Relaxed crystal structures

MnSnO3 (R-3), relaxed in r2SCAN+U+rVV10:
{"group": "R-3", "cell": {"a": 5.361, "c": 14.447}, "sites": [["Mn", "6c", 0, 0, 0.1375], ["Sn", "6c", 0, 0, 0.349], ["O", "18f", 0.0169, 0.3085, 0.2537]]}

Ni2Mn3O8 (Pmn21), relaxed in r2SCAN+U+rVV10:
{"group": "Pmn2_1", "cell": {"a": 5.683, "b": 4.877, "c": 9.264}, "sites": [["Ni", "2a", 0, 0.3122, 0.74], ["Ni", "2a", 0, 0.2863, 0.3298], ["Mn", "2a", 0, 0.7073, 0.0196], ["Mn", "4b", 0.2603, 0.1995, 0.0241], ["O", "2a", 0, 0.3794, 0.1273], ["O", "2a", 0, 0.6605, 0.6343], ["O", "4b", 0.235, 0.8778, 0.1309], ["O", "2a", 0, 1.0389, 0.9137], ["O", "2a", 0, 0.934, 0.4135], ["O", "4b", 0.2266, 0.5142, 0.9019]]}

Y2Mn2O7 (Fd-3m), relaxed in r2SCAN+U+rVV10:
{"group": "Fd-3m", "origin": 2, "cell": {"a": 9.89}, "sites": [["Y", "16c", 0, 0, 0], ["Mn", "16d", 0.5, 0.5, 0.5], ["O", "8a", 0.125, 0.125, 0.125], ["O", "48f", 0.4218, 0.125, 0.125]]}

Mg8Mn3O11 (R-3m), relaxed in r2SCAN+U+rVV10:
{"group": "R-3m", "cell": {"a": 3.006, "c": 81.735}, "sites": [["Mg", "6c", 0, 0, 0.1814], ["Mg", "6c", 0, 0, 0.2729], ["Mg", "6c", 0, 0, 0.3643], ["Mg", "6c", 0, 0, 0.4557], ["Mn", "3a", 0, 0, 0], ["Mn", "6c", 0, 0, 0.0914], ["O", "3b", 0, 0, 0.5], ["O", "6c", 0, 0, 0.0457], ["O", "6c", 0, 0, 0.1372], ["O", "6c", 0, 0, 0.2254], ["O", "6c", 0, 0, 0.3168], ["O", "6c", 0, 0, 0.4083]]}

Mn3Ga2O8 (C2/m), relaxed in r2SCAN+U+rVV10:
{"group": "C2/m", "cell": {"a": 9.464, "b": 5.584, "c": 5.277, "beta": 92.77}, "sites": [["Mn", "2a", 0, 0, 0], ["Mn", "4h", 0, 0.2524, 0.5], ["Ga", "4i", 0.2942, 0, 0.9295], ["O", "4i", 0.0927, 0, 0.3259], ["O", "4i", 0.3916, 0, 0.6372], ["O", "8j", 0.1314, 0.2278, 0.8802]]}

Mn3Ga2O8 (C2/m), relaxed in r2SCAN+U+rVV10:
{"group": "C2/m", "cell": {"a": 10.157, "b": 5.88, "c": 5.906, "beta": 129}, "sites": [["Mn", "2b", 0, 0.5, 0], ["Mn", "4e", 0.25, 0.25, 0], ["Ga", "4i", 0.126, 0, 0.3367], ["O", "4i", 0.74, 0, 0.2609], ["O", "4i", 0.2524, 0, 0.2098], ["O", "8j", 0.9943, 0.2643, 0.2176]]}
